Relaxed point defects in Na2MgGeO4 (Pc)

Each is one defect in a periodic cell, named by the atoms that it adds and removes. Nearby atoms may have rearranged, and its site needn't be the most stable one. Unless it was free, the lattice is the bulk crystal's, which may come from another functional.

Ge in place of one O atom (Ge9Mg8Na16O31, charge +3, atomic moments summing to 0.7 μB), loosely relaxed in r2SCAN:
64
Lattice="-5.2929 5.6253 7.1428 5.2929 5.6253 -7.1428 -5.3664 5.6253 -7.0991" pbc="T T T"
Mg -1.251 12.281 -10.69
O -0.119 10.731 -10.261
O -0.427 7.839 -9.192
Na -2.722 7.383 -8.859
Na 2.565 7.416 -8.877
Ge 0.078 9.476 -8.854
O -3.511 9.479 -8.564
Na -3.108 13.226 -8.65
O -0.695 10.136 -7.436
Na -5.271 6.593 -7.167
Na -0.247 6.58 -7.191
Mg -2.611 10.159 -7.027
Na -5.249 12.182 -7.022
O 1.984 6.5 -6.866
O -2.998 12.045 -6.755
O -2.979 6.45 -6.745
Ge 2.583 7.475 -5.537
O -3.01 9.07 -5.428
Na -5.38 15.069 -5.385
O -6.307 7.285 -5.323
Ge -2.597 7.356 -5.275
Na -5.334 9.347 -5.328
Na -0.116 9.423 -5.298
Ge -2.623 13.035 -5.332
O -6.198 12.93 -5.156
O -0.85 7.192 -5.027
O 2.162 6.761 -3.875
O -3.387 12.464 -3.842
Na -2.265 4.004 -3.571
Na 2.189 4.348 -3.585
Na -2.643 10.325 -3.581
Mg -5.302 12.282 -3.577
Mg 0.163 6.634 -3.485
O -5.714 10.36 -3.272
O -0.391 10.436 -3.284
O -0.162 4.732 -3.207
Ge -3.976 6.355 -2.724
O -5.416 7.608 -2.238
O -0.459 2.142 -1.944
O -0.052 7.783 -1.936
Ge -5.169 9.443 -1.871
Ge 0.133 9.57 -1.836
Ge 0.096 3.806 -1.688
O -3.457 4.086 -1.646
O -3.44 9.572 -1.631
O -8.786 9.818 -1.608
Na -2.125 7.847 -1.133
O -6.011 9.873 -0.391
O -0.749 10.089 -0.388
O -0.702 4.509 -0.278
Mg -2.611 4.671 0.034
Mg -7.896 10.193 0.038
Mg -2.644 10.322 -0.009
Na -5.396 6.701 0.099
O -3.114 6.515 0.376
O -3.161 3.54 1.537
O -8.405 9.103 1.548
O -2.972 9.173 1.514
Na -5.262 9.439 1.712
Ge -2.591 7.456 1.799
O -6.166 7.407 2.061
O -3.352 6.918 3.295
Na -2.665 4.724 3.459
Mg -5.268 6.714 3.618

Ge in place of one O atom (Ge9Mg8Na16O31, charge +1, atomic moments summing to 0.5 μB), loosely relaxed in r2SCAN:
64
Lattice="-5.2929 5.6253 7.1428 5.2929 5.6253 -7.1428 -5.3664 5.6253 -7.0991" pbc="T T T"
Mg -1.012 12.11 -10.713
O -0.717 10.247 -10.364
O -0.414 7.674 -9.095
Na 2.48 7.357 -8.865
Ge -0.021 9.404 -8.944
Na -2.684 7.412 -8.812
Na -3.012 13.27 -8.737
O -3.588 9.479 -8.573
O -0.691 10.119 -7.471
Na -5.22 6.616 -7.163
Na -0.277 6.619 -7.087
Mg -2.592 10.209 -7.108
Na -5.259 12.134 -7.028
O 1.979 6.503 -6.767
O -3.007 12.102 -6.83
O -2.922 6.519 -6.722
O -2.954 9.193 -5.517
Ge 2.617 7.48 -5.449
Na -5.306 9.346 -5.356
Ge -2.587 13.031 -5.376
O -6.273 7.274 -5.326
Na -0.163 9.422 -5.338
Na -5.376 15.054 -5.313
Ge -2.661 7.449 -5.186
O -6.196 12.913 -5.146
O -0.864 7.251 -4.983
O -3.365 12.434 -3.902
O 2.227 6.763 -3.809
Na 2.358 4.348 -3.557
Na -2.633 10.294 -3.592
Mg -5.283 12.291 -3.559
Na -2.452 4.187 -3.53
Mg 0.163 6.644 -3.479
O -5.71 10.39 -3.299
O -0.38 10.424 -3.261
O -0.23 4.733 -3.238
Ge -3.574 6.793 -2.917
O -5.349 7.709 -2.337
O -0.508 2.117 -1.972
O -0.016 7.784 -1.893
Ge -5.169 9.491 -1.883
Ge 0.143 9.568 -1.806
Ge 0.032 3.794 -1.729
O -3.552 3.867 -1.632
O -3.448 9.704 -1.59
O -8.784 9.861 -1.577
Na -2.096 7.919 -0.961
O -6.024 9.87 -0.392
O -0.745 10.09 -0.355
O -0.781 4.483 -0.318
Na -5.314 6.669 -0.065
Mg -2.716 4.612 -0.034
Mg -7.887 10.264 0.069
Mg -2.643 10.359 0.054
O -3.106 6.456 0.455
O -3.006 9.126 1.504
O -3.15 3.541 1.581
O -8.353 9.113 1.559
Na -5.288 9.41 1.733
Ge -2.596 7.424 1.845
O -6.123 7.315 1.974
O -3.352 6.924 3.356
Na -2.654 4.727 3.47
Mg -5.279 6.7 3.601

Ge in place of one O atom (Ge9Mg8Na16O31, charge -1, atomic moments summing to 0.5 μB), loosely relaxed in r2SCAN:
64
Lattice="-5.2929 5.6253 7.1428 5.2929 5.6253 -7.1428 -5.3664 5.6253 -7.0991" pbc="T T T"
O -0.44 10.408 -10.389
Na -2.456 7.917 -9.348
O -0.18 7.779 -9.116
Na 2.385 7.563 -8.944
Ge 0.086 9.532 -8.923
Na -2.68 12.748 -8.852
O -3.593 9.8 -8.78
O -3.536 14.765 -8.563
O -0.768 10.102 -7.49
Ge -3.358 6.574 -7.231
Na -0.164 6.596 -7.073
Mg -2.688 10.114 -7.063
Na -5.343 12.23 -7.049
O 2.259 6.501 -6.778
O -3.081 12.016 -6.721
Ge 2.618 7.478 -5.306
Ge -2.61 7.552 -5.27
O -2.89 9.355 -5.292
Na -0.164 9.568 -5.273
Na -5.249 15.042 -5.298
Na -5.246 9.385 -5.228
Ge -2.568 12.815 -5.222
O -6.283 7.35 -5.058
O -0.821 7.42 -5.053
O -6.183 12.925 -5.049
O 1.878 6.811 -3.855
O -3.372 12.201 -3.776
Na 2.632 4.749 -3.681
O -3.367 6.967 -3.73
Na -2.697 4.769 -3.632
Mg -5.273 6.687 -3.545
Mg -0.031 6.704 -3.479
Mg -5.28 12.182 -3.49
Na -2.504 10.19 -3.331
O -0.477 4.834 -3.202
O -5.823 10.344 -3.108
O -0.232 10.354 -3.048
O -0.605 2.249 -2.074
O -5.722 7.672 -1.919
O -0.508 7.676 -1.87
Ge 0.013 3.888 -1.775
Na -2.735 7.433 -1.665
Ge -5.287 9.384 -1.706
O -3.465 4.148 -1.581
Ge 0.081 9.334 -1.626
O -3.537 9.556 -1.506
O -0.669 4.448 -0.227
O -5.955 9.918 -0.154
O -0.79 9.995 -0.225
Na -0.665 1.056 -0.12
Na -5.318 6.597 0.034
Mg -2.587 4.617 0.076
Mg -7.883 9.821 0.111
Mg -2.711 10.18 0.105
O -3.032 6.488 0.373
O -3.126 3.552 1.613
O -3.093 9.098 1.676
Ge -2.579 7.399 1.818
O -8.229 8.923 1.794
Na -5.438 9.268 1.985
O -6.101 7.006 2.082
O -3.319 6.738 3.276
Na -2.779 4.546 3.738
Mg -5.197 6.613 3.763

Ge in place of one Na atom (Ge9Mg8Na15O32, charge +3), loosely relaxed in r2SCAN:
64
Lattice="-5.2929 5.6253 7.1428 5.2929 5.6253 -7.1428 -5.3664 5.6253 -7.0991" pbc="T T T"
Na -2.744 10.151 -10.635
O -0.493 10.39 -10.311
O -0.359 7.765 -9.074
Na -2.609 7.459 -8.903
Na 2.468 7.497 -8.93
Ge 0.043 9.487 -8.868
Na -2.721 13.087 -8.878
O -3.492 9.513 -8.587
O -0.684 10.088 -7.367
Na -0.006 6.613 -7.186
Ge -5.334 6.561 -7.077
Na -5.335 12.281 -7.073
Mg -2.583 10.246 -7.033
O 2.264 6.483 -6.907
O -3.034 12.127 -6.77
O -3.547 6.451 -6.739
O -6.074 7.089 -5.501
Ge 2.663 7.372 -5.453
O -3.096 9.09 -5.52
Ge -2.716 7.406 -5.253
Na -0.038 9.36 -5.321
Ge -2.624 13.072 -5.314
O -0.982 7.076 -5.193
Na -5.387 9.52 -5.242
Na -5.397 14.978 -5.173
O -6.204 12.875 -5.109
O 1.989 6.719 -3.962
O -3.374 12.428 -3.85
O -3.438 6.713 -3.83
Na -2.665 4.568 -3.557
Na -7.955 10.328 -3.567
Na -2.749 10.277 -3.563
Mg -5.332 6.601 -3.501
Mg 0.015 6.58 -3.528
Mg -5.285 12.3 -3.511
O -0.446 10.43 -3.259
O -5.708 10.42 -3.201
O -0.344 4.631 -3.11
O -5.758 7.777 -2.032
O -0.388 7.823 -1.963
Ge 0.112 9.515 -1.876
Ge -5.271 9.47 -1.772
Na -2.764 7.406 -1.707
Ge 0.137 3.848 -1.598
O -3.487 4.012 -1.561
O -3.502 9.558 -1.569
O -8.825 9.659 -1.581
O -0.231 1.91 -1.494
O -6.041 10.12 -0.3
O -0.565 10.511 -0.349
O -0.699 4.472 -0.208
Na -5.398 6.681 0.035
Mg -2.646 10.217 0.001
Mg -2.642 4.637 0.051
Mg -7.94 10.156 0.056
O -3.108 6.492 0.396
O -2.912 3.47 1.624
O -8.417 9.146 1.612
O -2.922 9.166 1.579
Ge -2.591 7.429 1.811
Na -5.273 9.441 1.805
O -6.162 7.391 2.093
O -3.361 6.872 3.319
Mg -5.253 6.671 3.612

Ge in place of one Na atom (Ge9Mg8Na15O32, charge +1), loosely relaxed in r2SCAN:
64
Lattice="-5.2929 5.6253 7.1428 5.2929 5.6253 -7.1428 -5.3664 5.6253 -7.0991" pbc="T T T"
O -0.5 10.444 -10.333
O -0.408 7.788 -9.083
Na 2.572 7.538 -8.907
Ge -0.003 9.512 -8.898
Na -2.718 7.507 -8.847
Ge -2.747 12.987 -8.85
O -3.569 9.606 -8.677
O -0.754 10.144 -7.421
Na -0.052 6.665 -7.125
Mg -2.67 10.254 -7.098
O 2.264 6.471 -6.867
O -3.165 6.464 -6.768
O -3.053 12.201 -6.762
O -3.085 9.161 -5.535
Ge 2.689 7.448 -5.44
Ge -2.699 7.434 -5.337
Na -0.077 9.405 -5.346
Na -5.4 9.462 -5.308
Na -5.419 15.065 -5.255
Ge -2.614 13.072 -5.246
O -6.223 7.327 -5.136
O -0.942 7.276 -5.148
O -6.18 12.914 -5.111
O 1.89 6.852 -3.965
O -3.468 6.858 -3.839
O -3.381 12.354 -3.825
Na -2.712 4.702 -3.56
Na 2.589 4.662 -3.575
Mg -0.018 6.633 -3.583
Mg -5.382 6.687 -3.528
Na -2.669 10.197 -3.531
Mg -5.315 12.302 -3.497
O -0.417 4.762 -3.238
O -5.795 10.42 -3.181
O -0.231 10.359 -3.201
O -0.405 2.133 -1.969
O -0.406 7.689 -1.984
O -6.029 7.817 -1.941
Ge 0.04 3.845 -1.779
Ge 0.08 9.369 -1.772
Na -2.68 7.392 -1.742
Ge -5.352 9.514 -1.731
O -3.536 4.051 -1.591
O -3.59 9.474 -1.553
O -8.744 9.249 -1.488
O -0.721 4.494 -0.315
O -0.653 10.059 -0.327
O -6.063 10.129 -0.241
Na -0.068 1.021 -0.028
Mg -2.636 4.642 0.011
Na -0.031 6.623 0.009
Mg -2.616 10.193 0.001
Na -5.334 6.65 0.052
Mg -7.97 10.214 0.124
O -3.061 6.519 0.364
O -3.066 3.525 1.54
O -2.995 9.155 1.605
O -8.381 9.144 1.69
Ge -2.574 7.437 1.812
Na -5.312 9.422 1.841
O -6.15 7.289 2.045
O -3.32 6.804 3.293
Na -2.721 4.614 3.521
Mg -5.234 6.668 3.632

Ge in place of one Na atom (Ge9Mg8Na15O32, charge +2, atomic moments summing to 0.8 μB), loosely relaxed in r2SCAN:
64
Lattice="-5.2929 5.6253 7.1428 5.2929 5.6253 -7.1428 -5.3664 5.6253 -7.0991" pbc="T T T"
O -0.481 10.431 -10.332
O -0.36 7.754 -9.104
Na -2.699 7.513 -8.86
Na 2.534 7.486 -8.91
Ge 0.027 9.483 -8.91
Ge -2.739 13.106 -8.881
O -3.582 9.602 -8.692
O -0.741 10.12 -7.445
Na -0.079 6.681 -7.105
Mg -2.65 10.241 -7.143
O -2.98 12.292 -6.998
O -3.135 6.497 -6.757
O 2.193 6.433 -6.674
O -3.048 9.183 -5.55
Na -0.098 9.434 -5.354
Ge -2.664 7.458 -5.32
Ge 2.713 7.472 -5.335
Na -5.363 9.458 -5.302
Ge -2.608 13.085 -5.339
Na -5.439 15.05 -5.26
O -6.207 7.332 -5.099
O -0.905 7.294 -5.107
O -6.197 12.901 -5.131
O -3.407 12.288 -3.988
O -3.447 6.883 -3.825
O 2 6.976 -3.68
Na 2.608 4.611 -3.571
Na -2.704 4.692 -3.57
Mg -0.012 6.64 -3.534
Mg -5.352 6.665 -3.518
Na -2.678 10.173 -3.536
Mg -5.322 12.284 -3.539
O -0.403 4.769 -3.243
O -5.813 10.405 -3.188
O -0.239 10.359 -3.204
O -0.444 2.126 -1.99
O -0.386 7.692 -1.942
O -6.146 7.817 -1.949
Ge 0.025 3.831 -1.785
Ge 0.049 9.386 -1.77
Na -2.662 7.384 -1.724
Ge -5.381 9.531 -1.726
O -3.509 4.015 -1.593
O -8.738 9.232 -1.501
O -3.624 9.462 -1.537
O -0.719 4.462 -0.304
O -0.663 10.099 -0.332
O -6.084 10.127 -0.235
Na -0.049 1.063 -0.019
Mg -2.635 4.61 0.025
Na -5.312 6.621 0.02
Na -0.054 6.59 0.006
Mg -2.635 10.186 0.031
Mg -7.979 10.253 0.127
O -3.065 6.491 0.361
O -3.087 3.516 1.591
O -8.405 9.142 1.649
O -3.006 9.138 1.61
Ge -2.591 7.42 1.806
Na -5.309 9.411 1.84
O -6.161 7.266 1.985
O -3.342 6.813 3.294
Na -2.737 4.657 3.514
Mg -5.257 6.673 3.609

Ge in place of one Mg atom (Ge9Mg7Na16O32, charge +2), relaxed in r2SCAN:
64
Lattice="-5.2929 5.6253 7.1428 5.2929 5.6253 -7.1428 -5.3664 5.6253 -7.0991" pbc="T T T"
O -0.434 10.591 -10.318
O -0.461 7.851 -9.128
Na -2.785 7.451 -8.859
Na 2.633 7.503 -8.886
Ge 0.031 9.515 -8.827
Na -2.842 13.052 -8.811
O -3.528 9.597 -8.647
O -0.746 10.153 -7.393
Na -0.067 6.603 -7.129
Mg -2.68 10.24 -7.044
O 2.315 6.474 -6.774
O -3.128 6.44 -6.742
O -3.1 12.112 -6.728
O -3.115 9.11 -5.479
Ge -2.662 7.418 -5.358
Ge 2.684 7.385 -5.312
Na -0.04 9.42 -5.28
Na -5.408 9.514 -5.313
Ge -2.637 13.043 -5.282
Na -5.377 14.997 -5.349
O -0.937 7.23 -5.071
O -6.201 12.904 -5.113
O -6.124 7.225 -4.986
O 1.982 6.743 -3.843
O -3.537 6.758 -3.835
O -3.395 12.421 -3.802
Na 2.566 4.548 -3.571
Na -2.606 4.567 -3.56
Mg 0.048 6.627 -3.502
Ge -5.296 6.673 -3.509
Na -2.651 10.283 -3.55
Mg -5.313 12.31 -3.517
O -0.368 4.754 -3.213
O -5.744 10.395 -3.21
O -0.381 10.384 -3.227
O -5.686 7.678 -2.083
O -0.339 7.736 -1.964
O -0.364 2.124 -1.948
Ge 0.08 3.833 -1.755
Ge -5.244 9.487 -1.792
Ge 0.079 9.459 -1.782
Na -2.598 7.432 -1.676
O -3.518 4.045 -1.576
O -3.502 9.524 -1.584
O -8.821 9.585 -1.545
O -0.698 4.473 -0.297
O -6.033 9.986 -0.307
O -0.693 10.087 -0.313
Na -0.037 0.983 -0.044
Mg -2.6 4.618 0.049
Na -0.006 6.634 0.006
Mg -2.601 10.186 0.023
Na -5.347 6.676 0.075
Mg -7.961 10.175 0.067
O -3.074 6.481 0.363
O -2.941 3.473 1.617
O -3.018 9.13 1.594
O -8.37 9.133 1.656
Ge -2.595 7.414 1.806
Na -5.327 9.385 1.847
O -6.174 7.287 2.043
O -3.346 6.798 3.284
Na -2.684 4.654 3.571
Mg -5.261 6.656 3.624

One Na vacancy (Ge20Mg20Na39O80, charge -1), relaxed in r2SCAN:
159
Lattice="-10.6225 5.6253 7.1647 -10.6961 5.6253 -7.0772 -5.2929 -11.2505 7.1428" pbc="T T T"
Na -10.723 3.797 -5.25
O -14.087 6.731 -3.904
Mg -10.61 1.024 -3.478
Na -13.349 4.69 -3.437
O -11.044 4.749 -3.168
O -11.013 2.108 -1.911
O -5.723 2.137 -1.927
O -16.447 7.794 -1.907
Na -13.325 1.818 -1.678
Na -8.024 1.824 -1.699
Ge -15.934 3.832 -1.683
Ge -10.589 3.828 -1.717
O -14.152 -1.651 -1.512
O -14.174 3.908 -1.49
O -8.828 3.954 -1.522
O -6.014 -1.152 -0.255
O -11.341 -1.16 -0.248
O -16.675 -1.144 -0.221
O -11.358 4.438 -0.242
O -16.687 4.482 -0.214
Na -5.325 1.017 0.034
Na -15.918 6.673 0.009
Na -16.008 -4.626 0.06
Mg -13.262 -1.038 0.092
Mg -7.935 -1.041 0.075
Na -15.988 1.016 0.073
Na -10.656 1.005 0.051
Mg -18.605 4.598 0.117
Mg -13.281 4.598 0.081
O -3.023 0.875 0.296
O -13.721 -4.768 0.389
O -13.702 0.84 0.411
O -8.38 0.84 0.393
O -19.064 6.474 0.438
O -13.755 6.395 0.558
O -13.675 -2.133 1.649
O -8.348 -2.131 1.639
O -3.007 -2.098 1.643
O -8.375 3.487 1.635
O -19.005 -2.123 1.65
O -19.01 3.496 1.683
O -13.674 3.489 1.657
O -19.026 9.114 1.683
Ge -13.244 -3.852 1.84
Ge -18.578 -3.845 1.84
Ge -7.905 -3.845 1.843
Ge -7.921 1.778 1.84
Na -16.002 -1.847 1.898
Na -10.662 -1.84 1.861
Na -5.323 -1.798 1.87
Ge -18.569 1.781 1.875
Ge -13.243 1.779 1.855
Na -15.984 3.821 1.882
Na -10.692 3.79 1.866
Ge -18.569 7.404 1.873
O -11.479 -3.977 2.023
O -6.141 -3.951 2.039
O -11.482 1.637 2.042
O -6.164 1.643 2.033
O -16.814 -3.978 2.051
O -16.806 1.668 2.063
O -22.139 7.28 2.1
O -16.806 7.269 2.052
O -14.005 -4.5 3.298
O -8.682 -4.463 3.316
O -3.338 -4.468 3.302
O -19.328 1.121 3.334
O -8.687 1.145 3.31
O -14.004 1.151 3.328
O -19.314 6.769 3.356
O -13.995 6.827 3.411
Na -13.329 -6.644 3.62
Na -7.993 -6.627 3.59
Mg -10.609 -4.59 3.643
Mg -5.259 -4.589 3.636
Na -13.312 -1.003 3.598
Na -7.978 -1.007 3.599
Mg -10.6 1.022 3.646
Na -18.63 4.608 3.638
Na -13.338 4.645 3.609
Mg -15.943 -4.597 3.671
Na -18.62 -1.108 3.663
Mg -21.251 1.008 3.676
Mg -15.924 1.028 3.666
Mg -5.243 1.056 3.657
Mg -15.919 6.669 3.674
O -5.692 -6.477 3.939
O -11.04 -6.477 3.955
O -16.338 -0.853 3.982
O -11.028 -0.862 3.958
O -21.754 -0.848 3.982
O -5.7 -0.842 3.963
O -21.667 4.765 4.002
O -16.349 4.777 3.991
O -11.043 4.772 3.96
O -16.088 -3.504 5.239
O -11.03 -3.496 5.211
O -5.699 -3.503 5.194
O -21.644 2.117 5.243
O -16.336 2.123 5.233
O -11.017 2.119 5.204
Na -7.972 -9.369 5.423
Ge -10.576 -7.4 5.408
Ge -5.218 -7.404 5.384
Na -13.413 -3.765 5.439
Na -8.001 -3.791 5.409
Ge -21.253 -1.761 5.439
Ge -15.842 -1.774 5.429
Ge -10.572 -1.786 5.411
Na -13.334 1.814 5.433
Na -8.003 1.826 5.417
Ge -21.203 3.828 5.445
Ge -15.888 3.835 5.433
Ge -10.58 3.834 5.402
Na -23.96 1.827 5.475
Na -18.656 1.763 5.456
O -8.815 -7.248 5.592
O -8.808 -1.657 5.596
O -19.53 -1.481 5.625
O -14.084 -1.544 5.616
O -19.441 3.947 5.636
O -14.126 3.953 5.617
O -8.823 3.964 5.593
O -11.334 -6.773 6.885
O -16.626 -1.155 6.898
O -22.023 -1.149 6.924
O -11.303 -1.14 6.892
O -11.328 4.459 6.882
Mg -13.258 -6.648 7.224
Mg -7.903 -6.64 7.187
Na -16.092 -4.604 7.166
Na -10.642 -4.619 7.167
Mg -18.557 -1.086 7.214
Mg -13.222 -0.997 7.239
Na -21.26 0.973 7.198
Na -15.97 1 7.199
Na -10.644 1.028 7.172
Mg -13.245 4.604 7.216
Mg -23.924 -1.035 7.258
O -13.71 -4.771 7.548
O -8.34 -4.757 7.495
O -18.969 0.828 7.574
O -13.67 0.885 7.552
O -18.982 -2.129 8.813
O -13.638 -2.114 8.788
Na -10.633 -7.469 8.996
Ge -18.548 -3.842 9.044
Ge -13.219 -3.837 8.98
Na -21.302 -1.83 9.007
Na -15.966 -1.828 9.003
Na -10.626 -1.839 8.986
Ge -13.204 1.81 9
O -11.455 -3.967 9.161
O -16.78 -3.949 9.216
O -13.967 -4.463 10.462
Na -13.307 -6.644 10.737
Na -13.266 -1.001 10.736
Mg -15.887 -4.593 10.795
O -16.276 -3.492 12.36

Na in place of one Mg atom (Ge20Mg19Na41O80, charge -1), relaxed in r2SCAN:
160
Lattice="-10.6225 5.6253 7.1647 -10.6961 5.6253 -7.0772 -5.2929 -11.2505 7.1428" pbc="T T T"
Na -10.706 3.785 -5.266
O -14.043 6.806 -3.824
Mg -10.625 1.018 -3.47
Na -13.329 4.654 -3.516
O -11.105 4.51 -3.195
O -5.719 2.123 -1.949
O -16.367 7.751 -1.895
O -11.008 1.985 -1.83
Na -13.335 1.836 -1.685
Na -8.034 1.799 -1.71
Ge -10.613 3.729 -1.711
Ge -15.933 3.839 -1.695
O -14.173 -1.639 -1.516
O -8.85 3.9 -1.505
O -14.174 3.969 -1.514
O -11.352 -1.159 -0.269
O -6.027 -1.149 -0.27
O -16.695 -1.128 -0.232
O -11.362 4.4 -0.236
O -16.687 4.469 -0.218
Na -5.387 1.027 0.024
Na -15.939 -4.61 0.055
Mg -13.27 -1.03 0.085
Mg -7.944 -1.038 0.071
Na -15.998 1.012 0.07
Na -10.659 0.97 0.097
Mg -18.605 4.595 0.115
Mg -13.271 4.584 0.083
Na -15.991 6.628 0.053
O -3.157 0.849 0.341
O -13.647 -4.752 0.397
O -8.378 0.842 0.404
O -13.708 0.856 0.41
O -19.039 6.478 0.421
O -13.717 6.465 0.412
O -13.639 -2.118 1.646
O -8.354 -2.105 1.645
O -3.034 -2.12 1.611
O -19.005 3.499 1.68
O -13.687 3.497 1.659
O -8.357 3.499 1.652
O -19 9.115 1.669
Ge -18.605 -3.809 1.818
Ge -7.939 -3.826 1.846
Ge -7.928 1.783 1.847
O -16.865 -3.878 1.882
Ge -13.149 -3.828 1.85
Na -15.965 -1.851 1.907
Na -10.664 -1.789 1.851
Na -5.343 -1.805 1.851
Ge -18.567 1.783 1.876
Ge -13.247 1.784 1.858
Na -15.999 3.794 1.886
Na -10.677 3.78 1.864
Ge -18.568 7.404 1.869
O -11.368 -3.914 1.952
O -6.175 -3.934 2.046
O -6.172 1.652 2.033
O -11.487 1.647 2.061
O -16.806 1.655 2.069
O -22.142 7.259 2.089
O -16.806 7.265 2.051
O -8.696 -4.466 3.317
O -3.347 -4.462 3.292
O -19.322 1.145 3.348
O -14.004 1.153 3.331
O -8.692 1.154 3.319
O -19.326 6.765 3.339
O -13.996 6.777 3.33
O -13.74 -4.462 3.366
Na -13.371 -6.64 3.638
Na -8.004 -6.626 3.586
Mg -10.644 -4.584 3.621
Mg -5.268 -4.59 3.62
Na -18.633 -1.045 3.624
Na -13.341 -1.037 3.629
Na -7.99 -1.002 3.599
Mg -5.247 1.037 3.615
Na -18.637 4.612 3.631
Na -13.311 4.616 3.614
Na -15.915 -4.616 3.675
Mg -21.242 1.018 3.674
Mg -15.923 1.022 3.678
Mg -10.607 1.026 3.663
Mg -15.916 6.66 3.658
O -11.029 -6.487 3.944
O -5.706 -6.475 3.927
O -5.709 -0.844 3.946
O -21.698 -0.856 4.005
O -11.036 -0.854 3.968
O -16.362 -0.84 4.013
O -21.674 4.747 3.971
O -16.352 4.778 3.976
O -11.021 4.773 3.954
O -10.995 -3.498 5.217
O -5.68 -3.499 5.188
O -21.646 2.123 5.226
O -16.326 2.141 5.226
O -11 2.13 5.219
Na -7.994 -9.422 5.427
Ge -10.571 -7.413 5.391
Ge -5.241 -7.399 5.38
Na -18.616 -3.785 5.433
Na -13.362 -3.761 5.448
Na -8.007 -3.793 5.407
O -16.389 -3.413 5.43
Ge -21.217 -1.787 5.447
Ge -10.565 -1.787 5.411
Na -13.321 1.825 5.437
Na -7.986 1.837 5.414
Ge -21.211 3.837 5.427
Ge -15.884 3.85 5.422
Ge -10.567 3.846 5.408
Ge -15.91 -1.735 5.501
Na -18.632 1.821 5.452
Na -23.963 1.854 5.476
O -8.809 -7.277 5.583
O -19.46 -1.639 5.644
O -14.135 -1.601 5.644
O -8.802 -1.646 5.593
O -19.448 3.966 5.629
O -14.123 3.968 5.611
O -8.806 3.978 5.603
O -11.339 -6.789 6.864
O -21.975 -1.164 6.922
O -11.317 -1.147 6.886
O -11.33 4.484 6.872
O -16.635 -1.001 6.956
Mg -13.26 -6.673 7.204
Mg -7.923 -6.654 7.191
Na -15.965 -4.68 7.185
Na -10.639 -4.636 7.154
Mg -18.555 -1.007 7.243
Mg -13.239 -1.009 7.233
Na -21.275 0.999 7.162
Na -10.631 1.01 7.17
Na -15.95 1.089 7.217
Mg -13.252 4.62 7.22
Mg -23.888 -1.016 7.265
O -13.67 -4.786 7.545
O -8.342 -4.758 7.502
O -13.667 0.875 7.537
O -19.011 0.877 7.556
O -8.421 -7.726 8.73
O -18.977 -2.133 8.791
O -13.633 -2.129 8.788
Na -10.679 -7.455 8.981
Ge -18.536 -3.847 8.991
Ge -13.203 -3.845 8.98
Na -21.302 -1.834 9.03
Na -15.963 -1.832 8.993
Na -10.625 -1.841 8.97
Ge -13.204 1.798 8.985
O -16.776 -3.981 9.182
O -11.439 -3.981 9.155
O -13.963 -4.468 10.458
Na -13.287 -6.629 10.747
Na -13.275 -0.996 10.732
Mg -15.885 -4.589 10.785
O -16.294 -3.489 12.341
